Relaxed structures: ZnS0.5625Te0.4375/GaAs on GaAs(110)

Each layer is strained to the substrate's lattice, and an alloy is one quasirandom cell.

A superlattice of the two layers (As32Ga32S18Te14Zn32), relaxed in r2SCAN:
128
Lattice="7.9917 0 0 0 11.302 0 0 0 32.1506" pbc="T T T"
Zn 0.182 0.025 1.009
S 2.001 4.189 1.023
S 5.997 4.179 0.991
Zn 0.009 5.545 0.992
Zn 3.994 5.533 0.957
S 2.005 9.806 1.015
Zn 3.84 0.023 1.07
Te 6.006 9.84 1.059
Zn 5.984 2.64 2.786
Zn 2.01 8.269 2.825
S 0.059 1.462 2.871
S 0.059 6.891 2.941
S 3.942 6.892 2.889
S 3.947 1.438 2.965
Zn 2.018 2.8 2.954
Zn 5.985 8.078 2.975
Zn 0.01 0.147 4.775
Zn 0.192 5.532 4.84
Zn 3.844 5.58 4.796
S 2.042 4.113 4.922
Te 5.987 4.122 4.922
Te 2.028 9.868 4.913
Te 5.961 9.882 4.89
Zn 3.98 0.276 5.019
Zn 2.126 2.958 7.029
Te 3.953 6.914 7.04
Zn 6.017 8.437 7.001
Te 0.042 1.416 7.053
S 3.943 1.453 7.094
Te 0.07 6.899 7.056
Zn 5.851 2.812 7.192
Zn 2.004 8.61 7.19
Zn 3.856 0.08 9.063
S 2.024 4.123 9.108
S 5.969 4.13 9.114
S 2.047 9.866 9.128
Te 5.983 9.856 9.136
Zn 0.011 5.384 9.174
Zn 3.987 5.42 9.182
Zn 0.183 11.249 9.209
Zn 5.973 2.615 10.89
Zn 2.017 8.272 10.889
S 3.943 1.425 11.007
S 0.051 1.456 10.986
Zn 2.019 2.781 11.046
S 0.052 6.886 11
S 3.938 6.893 10.997
Zn 5.974 8.096 11.064
Zn 7.973 0.107 12.868
Zn 0.16 5.522 12.912
Zn 3.84 5.569 12.907
S 2.025 4.111 13.005
Te 5.969 4.105 13.014
Te 2.009 9.846 12.981
Te 5.953 9.839 13.028
Zn 3.978 0.219 13.052
Te 0.007 1.431 15.123
S 3.952 1.404 15.144
Zn 2.136 2.954 15.123
Te 0.018 6.972 15.102
Te 3.973 6.99 15.125
Zn 5.808 2.83 15.304
Zn 1.983 8.629 15.282
Zn 6.003 8.592 15.288
Ga 3.985 0.088 17.206
As 2.024 4.224 17.194
As 2.012 9.972 17.241
As 5.972 9.975 17.224
Ga 0.002 0 17.344
As 5.962 4.232 17.255
Ga 0.003 5.565 17.323
Ga 3.986 5.621 17.381
As 3.996 1.485 19.214
Ga 1.999 2.879 19.22
As 7.987 7.137 19.2
Ga 2.001 8.556 19.228
Ga 5.984 8.564 19.216
As 7.986 1.489 19.264
Ga 5.987 2.893 19.268
As 3.994 7.15 19.26
Ga 3.992 0.044 21.202
Ga 7.99 0.062 21.243
As 1.993 4.312 21.209
As 5.994 4.315 21.25
Ga 3.992 5.719 21.241
Ga 7.991 5.733 21.215
As 1.989 9.945 21.241
As 5.997 9.947 21.227
As 0 1.486 23.226
As 3.992 1.479 23.197
Ga 1.996 2.898 23.207
Ga 5.991 2.893 23.237
As 0 7.127 23.221
As 3.991 7.127 23.232
Ga 1.996 8.54 23.24
Ga 5.991 8.532 23.214
Ga 3.994 0.072 25.203
Ga 7.99 0.067 25.212
As 1.998 4.296 25.218
As 5.99 4.3 25.236
Ga 0 5.709 25.214
Ga 3.992 5.711 25.22
As 1.997 9.96 25.229
As 5.991 9.963 25.189
As 3.998 1.468 27.215
As 7.987 1.47 27.21
Ga 1.997 2.872 27.212
Ga 5.992 2.886 27.231
As 3.998 7.137 27.2
As 7.987 7.134 27.201
Ga 1.997 8.544 27.225
Ga 5.992 8.556 27.177
Ga 0.003 0.084 29.222
Ga 3.992 0.085 29.239
As 2 4.309 29.193
As 5.993 4.31 29.226
Ga 0.01 5.72 29.197
Ga 3.987 5.722 29.189
As 1.997 9.963 29.233
As 5.994 9.964 29.173
Ga 5.996 8.4 31.032
As 0.023 1.47 31.232
Ga 5.993 2.843 31.187
Ga 2.001 2.879 31.169
As 0.017 7.049 31.23
As 3.982 7.052 31.216
Ga 1.999 8.482 31.174
As 3.975 1.462 31.267
